Relaxed structures from a DFT study of an O vacancy near the interface of amorphous Al2O3 on amorphous SiO2

They can include metastable forms and reference structures, such as a clean host or a free molecule. Learned potentials proposed many of the starting structures, and made any amorphous part.

A reaction's end (Al52H2O147Si35), relaxed in HSE06:
236
Lattice="11 0 0 0 11 0 0 0 24.3453" pbc="T T T"
Al 2.364 8.442 0.035
Al 5.357 1.001 0.114
Al 2.499 2.905 0.131
O 2.872 6.338 0.189
Si 7.126 7.422 0.252
O 4.167 8.724 0.336
O 1.038 1.958 0.371
Si 8.89 5.157 0.416
O 4.074 2.155 0.496
Al 5.989 4.821 0.581
O 2.355 10.307 0.606
Al 0.846 0.226 0.774
Al 10.512 2.81 0.86
O 7.639 4.36 1.142
O 9.464 1.522 1.215
O 6.059 6.547 1.165
Al 9.853 7.758 1.225
O 8.096 8.306 1.251
O 9.549 6.037 1.644
Al 3.821 10.027 1.6
O 5.136 0.196 1.725
O 1.861 8.007 1.682
O 2.637 3.688 1.757
Al 2.381 6.328 1.913
O 5.43 4.099 2.066
Al 4.169 2.938 2.17
O 10.915 3.552 2.409
O 0.609 10.865 2.525
Al 8.509 1.269 2.593
O 10.524 8.516 2.599
Al 7.419 9.095 2.835
O 7.493 10.839 2.792
O 1.197 5.541 2.937
Al 5.43 6.781 2.897
O 5.815 8.459 2.942
Al 1.254 9.193 2.872
Al 7.127 4.113 2.993
Al 10.314 5.15 2.996
O 7.08 2.273 3.09
Al 1.523 3.69 3.178
O 3.685 6.447 3.156
O 3.065 9.874 3.176
Al 5.922 0.861 3.255
O 4.404 1.983 3.625
O 8.752 4.391 3.695
Al 0.315 0.878 3.942
O 1.643 2.008 3.897
O 6.354 5.615 3.9
O 9.597 1.363 3.995
O 8.403 8.398 4.09
O 10.179 6.261 4.334
Al 10.202 7.99 4.339
O 2.766 4.075 4.416
O 0.977 8.567 4.517
Al 3.025 5.765 4.741
Al 3.848 10.297 4.685
O 5.536 10.812 4.662
Al 3.141 2.346 4.981
Al 9.412 2.367 5.446
Al 9.129 5.191 5.356
O 10.878 3.303 5.467
O 0.246 10.902 5.479
O 2.98 0.546 5.607
O 3.563 8.824 5.636
Al 6.21 5.96 5.723
O 4.394 5.733 5.787
Al 7.9 8.206 5.8
O 7.983 6.387 5.966
Al 1.876 8.348 5.971
O 8.385 3.65 6.086
O 1.985 6.599 6.089
O 7.983 10.028 6.109
Al 6.51 0.013 6.19
O 6.107 7.745 6.166
O 9.846 8.337 6.197
O 6.555 1.668 6.471
Al 9.695 10.419 6.462
Al 1.589 0.162 6.613
O 3.503 2.991 6.677
O 10.299 5.491 6.74
O 9.482 1.223 6.765
O 6.087 4.596 6.945
Al 4.742 8.55 6.908
Al 7.053 3.152 7.091
Al 10.953 3.93 7.073
Al 4.344 4.567 7.234
O 5.62 10.021 7.277
O 1.693 9.516 7.369
O 1.259 1.478 7.718
Al 9.854 6.91 7.663
O 1.518 4.248 7.762
Al 1.857 5.963 7.789
O 10.125 10.482 8.203
Al 10.497 1.316 8.344
Al 2.541 2.824 8.253
O 3.561 5.912 8.28
O 10.062 3.112 8.406
O 0.509 6.915 8.508
O 8.794 8.116 8.543
O 4.012 8.781 8.54
O 8.657 5.685 8.705
O 7.236 3.235 8.895
O 4.264 3.651 8.951
Al 2.433 9.377 9.043
Al 5.722 9.635 9.02
Al 8.806 4.023 9.281
Al 8.956 9.704 9.261
Al 7.741 7.004 9.397
O 7.339 10.38 9.374
O 6.229 7.928 9.62
O 5.085 0.166 9.74
Al 5.789 3.638 9.882
O 2.061 2.692 9.957
H 0.427 4.289 9.967
O 2.444 10.861 9.978
Al 3.746 5.426 10.077
O 10.851 1.06 10.178
Al 0.833 6.742 10.309
O 5.637 5.307 10.382
O 1.927 8.213 10.352
H 10.88 4.08 10.47
Al 6.692 0.65 10.564
Al 1.595 1.239 10.825
O 8.309 1.223 10.942
O 9.208 4.075 10.942
O 9.568 9.885 10.855
O 7.814 6.769 11.126
O 4.057 6.894 11.139
O 10.379 7.219 11.128
Al 4.031 10.851 11.118
Si 9.676 0.433 11.211
O 5.976 2.493 11.227
Al 5.903 6.979 11.233
Al 1.656 3.96 11.266
Si 2.98 7.999 11.648
O 3.366 4.114 11.789
O 3.745 9.337 11.877
O 5.8 10.948 11.971
O 3.047 0.946 12.107
Si 9.118 7.09 12.106
O 0.948 2.43 12.168
O 0.939 5.101 12.42
Si 8.979 4.312 12.508
O 10.227 0.661 12.708
Si 6.35 2.959 12.797
O 7.415 4.12 12.766
O 6.058 7.741 12.803
O 2.105 7.421 12.858
O 9.305 5.787 13.033
O 8.627 8.263 13.111
Si 10.803 2.058 13.298
O 9.755 3.243 13.401
Si 3.596 3.944 13.408
Si 6.068 0.211 13.545
Si 1.619 6.018 13.544
O 6.836 1.643 13.606
O 5.166 3.713 13.582
Si 3.187 1.033 13.746
Si 7.138 8.39 13.793
O 2.961 2.599 14.08
O 2.933 5.228 14.136
O 6.89 9.981 14.129
O 4.615 0.453 14.214
O 2.085 0.118 14.477
O 0.585 6.419 14.695
O 0.178 1.771 14.832
O 7.11 7.701 15.255
Si 1.023 0.63 15.591
Si 10.948 6.531 16.158
O 0.154 10.416 16.153
O 9.765 5.453 16.418
O 10.333 8.005 16.422
O 1.81 1.301 16.807
Si 6.869 7.832 16.838
O 1.134 6.268 17.209
O 5.387 7.296 17.204
Si 10.665 9.345 17.256
O 7.084 9.41 17.287
O 8.159 1.17 17.593
O 7.769 6.717 17.587
O 1.692 3.743 17.66
Si 8.826 5.518 17.744
O 8.196 4.005 17.932
O 3.208 8.33 17.907
Si 1.858 2.218 18.109
O 9.425 9.945 18.078
Si 7.952 10.574 18.066
Si 1.851 5.248 18.21
O 3.408 5.694 18.226
Si 4.213 7.109 18.264
O 0.726 8.997 18.406
Si 8.012 2.513 18.565
O 3.292 2.008 18.83
O 9.745 6.059 18.97
Si 2.211 9 18.975
O 0.745 1.709 19.195
O 6.526 2.285 19.202
O 2.627 10.514 19.24
O 7.261 10.759 19.53
O 1.117 5.274 19.664
O 9.055 2.43 19.826
O 4.712 7.241 19.819
Si 3.324 0.793 19.899
Si 6.329 0.953 20.125
O 4.825 0.419 20.209
Si 10.674 5.746 20.257
O 2.348 8.122 20.331
Si 0.799 1.39 20.799
Si 3.672 7.512 21.04
O 9.746 4.697 21.051
O 2.385 1.228 21.17
Si 9.583 3.131 21.201
O 10.984 0.1 21.295
O 10.979 6.841 21.373
O 6.636 1.333 21.633
O 0.072 2.601 21.569
O 3.372 6.195 21.912
O 4.325 8.612 22.028
O 9.91 8.976 22.13
O 8.561 2.841 22.412
Si 10.109 10.512 22.541
Si 0.002 7.871 22.602
O 8.685 0.24 22.721
Si 7.715 1.518 22.797
O 1.509 8.364 22.911
O 2.494 4.065 23.242
Si 3.426 5.366 23.296
Si 5.047 9.152 23.334
O 5.113 10.723 23.356
O 6.463 8.381 23.524
O 4.956 4.913 23.596
O 8 6.237 23.884
O 10.488 7.358 24.048
O 10.827 10.512 23.97
O 6.881 1.732 24.158
O 9.986 4.162 24.231

A reaction's end (Al52H2O147Si35), relaxed in HSE06:
236
Lattice="11 0 0 0 11 0 0 0 24.3453" pbc="T T T"
Al 2.379 8.415 0.042
Al 5.38 0.989 0.121
Al 2.514 2.888 0.147
O 2.88 6.322 0.198
Si 7.138 7.404 0.262
O 4.183 8.706 0.345
O 1.053 1.94 0.381
Si 8.906 5.139 0.424
O 4.088 2.135 0.507
Al 6.002 4.803 0.587
O 2.371 10.283 0.614
Al 0.866 0.207 0.779
Al 10.526 2.793 0.869
O 9.473 1.51 1.223
O 7.655 4.348 1.152
O 6.069 6.53 1.173
Al 9.866 7.745 1.23
O 8.106 8.286 1.267
O 9.583 6.019 1.643
Al 3.84 10.011 1.607
O 5.16 0.178 1.731
O 1.865 7.98 1.687
O 2.65 3.666 1.774
Al 2.396 6.304 1.926
O 5.447 4.075 2.07
Al 4.184 2.916 2.182
O 10.936 3.543 2.41
O 0.628 10.84 2.528
Al 8.529 1.255 2.608
O 10.53 8.503 2.608
O 7.513 10.823 2.807
Al 5.448 6.763 2.905
Al 7.435 9.078 2.854
Al 1.266 9.167 2.876
Al 7.146 4.099 3.001
Al 10.335 5.137 3.008
O 1.227 5.52 2.974
O 5.831 8.442 2.957
O 7.098 2.257 3.106
Al 1.534 3.66 3.202
O 3.704 6.423 3.158
O 3.087 9.846 3.183
Al 5.942 0.84 3.271
O 4.419 1.954 3.634
O 8.774 4.38 3.697
O 1.654 1.974 3.913
O 6.375 5.598 3.9
Al 0.336 0.835 3.956
O 9.63 1.353 4
O 8.415 8.395 4.119
O 10.192 6.257 4.338
O 2.784 4.034 4.434
Al 10.211 7.985 4.357
O 0.991 8.549 4.521
Al 3.035 5.731 4.735
Al 3.87 10.262 4.697
O 5.554 10.797 4.685
Al 3.159 2.304 4.989
Al 9.457 2.372 5.44
Al 9.149 5.191 5.364
O 10.905 3.337 5.458
O 0.256 10.866 5.494
O 2.989 0.504 5.617
Al 6.225 5.937 5.728
O 3.575 8.8 5.658
O 4.416 5.675 5.766
Al 7.909 8.188 5.832
O 7.987 6.371 5.966
Al 1.886 8.327 5.974
O 8.418 3.64 6.077
O 2.009 6.584 6.085
O 7.985 10.012 6.144
O 6.106 7.717 6.195
O 9.862 8.331 6.225
Al 6.512 10.996 6.227
O 6.577 1.649 6.522
Al 9.7 10.4 6.486
Al 1.604 0.105 6.631
O 3.547 2.939 6.691
O 9.509 1.222 6.756
O 10.308 5.51 6.754
Al 4.74 8.519 6.947
O 6.12 4.569 6.956
Al 7.112 3.138 7.104
Al 10.99 3.961 7.07
Al 4.376 4.532 7.221
O 5.619 9.992 7.307
O 1.673 9.458 7.394
O 1.267 1.45 7.694
O 1.582 4.256 7.706
Al 9.895 6.902 7.731
Al 1.916 5.968 7.781
Al 2.514 2.788 8.199
O 10.107 10.492 8.233
Al 10.504 1.323 8.332
O 3.629 5.908 8.251
O 10.133 3.121 8.401
O 0.562 6.846 8.575
O 8.8 8.121 8.573
O 3.978 8.77 8.564
O 8.713 5.701 8.758
O 7.35 3.236 8.893
O 4.33 3.666 8.981
Al 2.377 9.281 9.106
Al 5.69 9.633 9.057
Al 8.931 4.039 9.328
Al 8.952 9.707 9.31
Al 7.739 7 9.42
O 7.317 10.355 9.44
O 6.205 7.91 9.616
O 5.074 0.232 9.7
Al 5.908 3.63 9.849
O 1.994 2.712 9.888
Al 3.899 5.304 10.021
H 2.218 5.384 9.972
O 2.364 10.837 9.955
H 0.269 4.834 10.124
O 10.821 1.107 10.18
O 5.729 5.289 10.367
Al 0.62 6.572 10.439
O 1.887 8.016 10.405
Al 6.671 0.665 10.575
Al 1.547 1.277 10.798
O 9.572 9.941 10.896
O 8.273 1.24 10.99
O 9.189 4.029 11.004
Al 3.981 10.89 11.032
Al 1.512 4.055 11.08
O 10.23 7.365 11.088
Si 9.66 0.489 11.231
O 6.002 2.524 11.222
O 4.037 6.749 11.158
O 7.748 6.768 11.158
Al 5.879 6.977 11.235
O 3.879 9.264 11.532
Si 3.038 7.95 11.611
O 3.247 4.097 11.685
O 5.726 0.009 11.965
O 2.941 0.894 12.082
O 0.897 2.616 12.135
O 1.128 5.648 12.059
Si 9.04 7.143 12.119
Si 8.951 4.347 12.538
O 10.258 0.765 12.706
Si 6.316 3.002 12.796
O 5.983 7.767 12.8
O 7.399 4.149 12.862
O 9.323 5.832 13.011
O 2.364 7.655 13.046
O 8.546 8.303 13.127
Si 10.807 2.169 13.303
Si 3.503 3.927 13.287
Si 5.996 0.244 13.539
O 9.771 3.353 13.486
O 5.08 3.775 13.472
Si 1.696 6.236 13.481
O 6.74 1.685 13.641
Si 3.117 1.013 13.721
Si 7.054 8.424 13.793
O 2.921 2.587 14.012
O 2.811 5.188 14.03
O 6.816 10.015 14.123
O 4.533 0.43 14.199
O 2.018 0.107 14.461
O 0.569 6.478 14.588
O 0.205 1.845 14.827
O 7.042 7.722 15.245
Si 0.988 0.661 15.585
Si 10.969 6.553 16.083
O 0.086 10.476 16.156
O 9.788 5.477 16.36
O 10.37 8.028 16.381
O 1.812 1.296 16.796
Si 6.863 7.84 16.835
O 1.174 6.256 17.103
O 5.399 7.292 17.234
Si 10.665 9.359 17.244
O 7.086 9.416 17.28
O 7.79 6.718 17.536
O 8.187 1.163 17.581
O 1.685 3.743 17.639
Si 8.854 5.526 17.694
O 8.24 4.005 17.892
O 3.22 8.332 17.918
Si 1.862 2.221 18.095
O 9.421 9.911 18.093
Si 7.962 10.572 18.063
Si 1.855 5.258 18.156
O 3.413 5.691 18.197
Si 4.215 7.104 18.277
O 0.748 9.014 18.376
Si 8.041 2.517 18.54
O 3.3 2.019 18.808
O 9.762 6.08 18.923
Si 2.221 9.012 18.978
O 0.756 1.716 19.188
O 6.553 2.297 19.178
O 2.638 10.525 19.245
O 7.269 10.768 19.521
O 1.123 5.323 19.61
O 9.075 2.434 19.806
O 4.699 7.219 19.835
Si 3.337 0.812 19.888
Si 6.345 0.971 20.108
O 4.839 0.443 20.191
Si 10.681 5.771 20.221
O 2.348 8.137 20.337
Si 0.816 1.408 20.794
O 9.756 4.71 21.003
Si 3.661 7.506 21.054
O 2.404 1.258 21.159
Si 9.593 3.146 21.179
O 0.014 0.113 21.299
O 10.979 6.85 21.355
O 6.65 1.343 21.618
O 0.081 2.62 21.556
O 3.36 6.187 21.923
O 4.33 8.6 22.04
O 9.93 8.99 22.117
O 8.563 2.864 22.386
Si 10.13 10.524 22.538
Si 0.008 7.873 22.596
O 8.712 0.265 22.71
Si 7.729 1.534 22.782
O 1.52 8.345 22.918
O 2.507 4.048 23.256
Si 3.434 5.352 23.304
Si 5.063 9.136 23.343
O 5.138 10.707 23.364
O 6.478 8.361 23.53
O 4.967 4.906 23.601
O 8.014 6.219 23.894
O 10.48 7.365 24.038
O 10.842 10.511 23.969
O 6.891 1.74 24.142
O 9.996 4.14 24.233
